Relaxed surfaces of NiTa2O6 (P42/mnm)

Miller indices refer to the conventional cell with roughly a = 4.7 Å, c = 9.1 Å. A slab's termination, or an adsorbate's site, needn't be the most stable one. Unless it was free, the lattice is the bulk crystal's, which may come from another functional.

A (110) slab with CO added as an adsorbate (CNi12O73Ta24), relaxed in RPBE with the first 66 atoms held:
110
Lattice="9.1667 0 0 0 13.6547 0 0 0 24.5101" pbc="T T F"
O 1.562 3.413 6.301
O 4.583 3.414 6.283
O 7.605 3.413 6.301
O 1.562 10.241 6.301
O 4.583 10.242 6.283
O 7.605 10.241 6.301
O 0 1.237 7.413
O 2.951 1.31 7.396
O 6.216 1.31 7.396
Ta 3.014 3.414 7.43
Ta 6.153 3.414 7.43
O 2.95 5.517 7.398
O 6.217 5.517 7.398
O 0 5.592 7.411
O 0 8.065 7.413
O 2.951 8.137 7.396
O 6.216 8.137 7.396
Ta 3.014 10.241 7.43
Ta 6.153 10.241 7.43
O 2.95 12.345 7.398
O 6.217 12.345 7.398
O 0 12.42 7.411
Ni 0 3.411 7.47
Ni 0 10.239 7.47
Ni 4.583 0 7.617
Ni 4.583 6.828 7.617
Ta 1.563 0 7.747
Ta 7.604 0 7.747
Ta 1.563 6.827 7.747
Ta 7.604 6.827 7.747
O 4.583 3.413 8.886
O 4.583 10.24 8.886
O 1.685 3.413 9.019
O 7.482 3.413 9.019
O 1.685 10.24 9.019
O 7.482 10.24 9.019
O 1.559 0 9.625
O 7.608 0 9.625
O 1.559 6.828 9.625
O 7.608 6.828 9.625
O 4.583 -0.001 9.706
O 4.583 6.827 9.706
Ni 0 -0.001 11.005
Ta 3.091 0 11.005
Ta 6.075 0 11.005
O 2.962 1.957 11.005
O 6.205 1.957 11.005
O 0 2.119 11.004
Ta 1.555 3.413 11.005
Ni 4.583 3.413 11.006
Ta 7.611 3.413 11.005
O 0 4.708 11.004
O 2.961 4.871 11.005
O 6.206 4.871 11.005
Ni 0 6.827 11.005
Ta 3.091 6.827 11.005
Ta 6.075 6.827 11.005
O 2.962 8.784 11.005
O 6.205 8.784 11.005
O 0 8.946 11.004
Ta 1.555 10.24 11.005
Ni 4.583 10.24 11.006
Ta 7.611 10.24 11.005
O 0 11.535 11.004
O 2.961 11.698 11.005
O 6.206 11.698 11.005
O 4.583 -0.001 12.282
O 4.583 6.827 12.306
O 1.546 0 12.373
O 7.621 0 12.372
O 1.557 6.827 12.386
O 7.609 6.827 12.386
O 1.686 3.409 12.994
O 7.48 3.409 12.994
O 1.687 10.244 12.994
O 7.48 10.244 12.994
O 4.583 3.425 13.128
O 4.583 10.227 13.128
Ta 1.554 0 14.247
Ta 7.614 0 14.247
Ta 1.56 6.827 14.263
Ta 7.607 6.827 14.263
Ni 4.583 6.828 14.385
Ni 0 3.416 14.534
Ni 0 10.237 14.534
O 0 1.239 14.595
O 2.927 1.311 14.627
O 6.24 1.311 14.626
Ta 3.009 3.422 14.58
Ta 6.158 3.422 14.58
O 2.954 5.521 14.616
O 6.213 5.521 14.615
O 0 5.592 14.598
O 0 8.064 14.595
O 2.954 8.132 14.618
O 6.212 8.133 14.618
Ta 3.008 10.232 14.58
Ta 6.158 10.232 14.58
O 2.927 12.343 14.625
O 6.239 12.343 14.624
O 0 12.417 14.594
Ni 4.584 -0.001 14.796
O 1.568 3.428 15.721
O 4.583 3.387 15.73
O 7.598 3.427 15.722
O 1.569 10.225 15.721
O 7.597 10.226 15.722
O 4.583 10.268 15.73
C 4.586 0.004 16.72
O 4.59 0.007 17.857

A (110) slab with CO added as an adsorbate (CNi12O73Ta24), relaxed in RPBE with the first 66 atoms held:
110
Lattice="9.1667 0 0 0 13.6547 0 0 0 24.5101" pbc="T T F"
O 1.562 3.413 6.301
O 4.583 3.414 6.283
O 7.605 3.413 6.301
O 1.562 10.241 6.301
O 4.583 10.242 6.283
O 7.605 10.241 6.301
O 0 1.237 7.413
O 2.951 1.31 7.396
O 6.216 1.31 7.396
Ta 3.014 3.414 7.43
Ta 6.153 3.414 7.43
O 2.95 5.517 7.398
O 6.217 5.517 7.398
O 0 5.592 7.411
O 0 8.065 7.413
O 2.951 8.137 7.396
O 6.216 8.137 7.396
Ta 3.014 10.241 7.43
Ta 6.153 10.241 7.43
O 2.95 12.345 7.398
O 6.217 12.345 7.398
O 0 12.42 7.411
Ni 0 3.411 7.47
Ni 0 10.239 7.47
Ni 4.583 0 7.617
Ni 4.583 6.828 7.617
Ta 1.563 0 7.747
Ta 7.604 0 7.747
Ta 1.563 6.827 7.747
Ta 7.604 6.827 7.747
O 4.583 3.413 8.886
O 4.583 10.24 8.886
O 1.685 3.413 9.019
O 7.482 3.413 9.019
O 1.685 10.24 9.019
O 7.482 10.24 9.019
O 1.559 0 9.625
O 7.608 0 9.625
O 1.559 6.828 9.625
O 7.608 6.828 9.625
O 4.583 -0.001 9.706
O 4.583 6.827 9.706
Ni 0 -0.001 11.005
Ta 3.091 0 11.005
Ta 6.075 0 11.005
O 2.962 1.957 11.005
O 6.205 1.957 11.005
O 0 2.119 11.004
Ta 1.555 3.413 11.005
Ni 4.583 3.413 11.006
Ta 7.611 3.413 11.005
O 0 4.708 11.004
O 2.961 4.871 11.005
O 6.206 4.871 11.005
Ni 0 6.827 11.005
Ta 3.091 6.827 11.005
Ta 6.075 6.827 11.005
O 2.962 8.784 11.005
O 6.205 8.784 11.005
O 0 8.946 11.004
Ta 1.555 10.24 11.005
Ni 4.583 10.24 11.006
Ta 7.611 10.24 11.005
O 0 11.535 11.004
O 2.961 11.698 11.005
O 6.206 11.698 11.005
O 4.592 -0.001 12.303
O 4.584 6.827 12.307
O 1.581 0 12.403
O 7.617 0 12.361
O 1.558 6.827 12.385
O 7.611 6.827 12.385
O 1.687 3.428 12.989
O 7.485 3.418 12.99
O 1.687 10.225 12.99
O 7.485 10.235 12.99
O 4.59 3.422 13.12
O 4.591 10.23 13.12
Ta 7.625 0 14.234
Ta 1.591 0 14.321
Ni 4.611 0.001 14.35
Ta 1.561 6.827 14.262
Ta 7.61 6.828 14.264
Ni 4.592 6.828 14.39
Ni 0.011 3.406 14.517
Ni 0.012 10.246 14.517
O 9.159 1.245 14.558
O 2.996 1.318 14.563
O 6.223 1.305 14.601
Ta 3.027 3.425 14.569
Ta 6.168 3.407 14.582
O 2.956 5.522 14.619
O 6.225 5.518 14.616
O 0.007 5.591 14.603
O 0.008 8.065 14.601
O 2.956 8.132 14.622
O 6.224 8.136 14.618
Ta 3.027 10.228 14.569
Ta 6.168 10.248 14.582
O 2.996 12.336 14.561
O 6.223 12.348 14.599
O 9.159 12.409 14.558
O 1.583 3.376 15.71
O 4.593 3.414 15.725
O 7.611 3.403 15.717
O 4.593 10.242 15.725
O 7.611 10.249 15.717
O 1.583 10.278 15.711
C 1.55 13.65 16.825
O 1.548 13.645 17.957

A (110) slab with CO added as an adsorbate (CNi12O73Ta24), relaxed in RPBE with the first 66 atoms held:
110
Lattice="9.1667 0 0 0 13.6547 0 0 0 24.5101" pbc="T T F"
O 1.562 3.413 6.301
O 4.583 3.414 6.283
O 7.605 3.413 6.301
O 1.562 10.241 6.301
O 4.583 10.242 6.283
O 7.605 10.241 6.301
O 0 1.237 7.413
O 2.951 1.31 7.396
O 6.216 1.31 7.396
Ta 3.014 3.414 7.43
Ta 6.153 3.414 7.43
O 2.95 5.517 7.398
O 6.217 5.517 7.398
O 0 5.592 7.411
O 0 8.065 7.413
O 2.951 8.137 7.396
O 6.216 8.137 7.396
Ta 3.014 10.241 7.43
Ta 6.153 10.241 7.43
O 2.95 12.345 7.398
O 6.217 12.345 7.398
O 0 12.42 7.411
Ni 0 3.411 7.47
Ni 0 10.239 7.47
Ni 4.583 0 7.617
Ni 4.583 6.828 7.617
Ta 1.563 0 7.747
Ta 7.604 0 7.747
Ta 1.563 6.827 7.747
Ta 7.604 6.827 7.747
O 4.583 3.413 8.886
O 4.583 10.24 8.886
O 1.685 3.413 9.019
O 7.482 3.413 9.019
O 1.685 10.24 9.019
O 7.482 10.24 9.019
O 1.559 0 9.625
O 7.608 0 9.625
O 1.559 6.828 9.625
O 7.608 6.828 9.625
O 4.583 -0.001 9.706
O 4.583 6.827 9.706
Ni 0 -0.001 11.005
Ta 3.091 0 11.005
Ta 6.075 0 11.005
O 2.962 1.957 11.005
O 6.205 1.957 11.005
O 0 2.119 11.004
Ta 1.555 3.413 11.005
Ni 4.583 3.413 11.006
Ta 7.611 3.413 11.005
O 0 4.708 11.004
O 2.961 4.871 11.005
O 6.206 4.871 11.005
Ni 0 6.827 11.005
Ta 3.091 6.827 11.005
Ta 6.075 6.827 11.005
O 2.962 8.784 11.005
O 6.205 8.784 11.005
O 0 8.946 11.004
Ta 1.555 10.24 11.005
Ni 4.583 10.24 11.006
Ta 7.611 10.24 11.005
O 0 11.535 11.004
O 2.961 11.698 11.005
O 6.206 11.698 11.005
O 4.585 -0.001 12.305
O 4.583 6.827 12.306
O 1.561 0 12.39
O 7.611 0 12.378
O 1.557 6.827 12.383
O 7.61 6.828 12.383
O 1.686 3.416 12.989
O 7.482 3.414 12.989
O 1.686 10.237 12.989
O 7.482 10.239 12.989
O 4.585 3.415 13.121
O 4.585 10.238 13.122
Ta 7.61 0.001 14.255
Ta 1.562 6.826 14.261
Ta 7.606 6.829 14.262
Ta 1.565 13.653 14.272
Ni 4.587 0.001 14.378
Ni 4.585 6.828 14.384
Ni 0.002 3.413 14.528
Ni 0.002 10.24 14.528
O 9.165 1.239 14.584
O 2.959 1.31 14.6
O 6.215 1.307 14.609
Ta 3.015 3.413 14.577
Ta 6.157 3.413 14.58
O 2.953 5.519 14.609
O 6.217 5.519 14.61
O 0.001 5.591 14.598
O 0.002 8.064 14.596
O 2.953 8.134 14.612
O 6.216 8.135 14.612
Ta 3.015 10.239 14.577
Ta 6.156 10.244 14.58
O 2.959 12.343 14.596
O 6.216 12.348 14.607
O 9.164 12.417 14.586
O 1.569 3.409 15.711
O 4.585 3.413 15.726
O 7.602 3.41 15.713
O 1.569 10.244 15.711
O 4.585 10.243 15.726
O 7.602 10.241 15.713
O 1.504 13.609 17.469
C 1.492 13.54 18.608
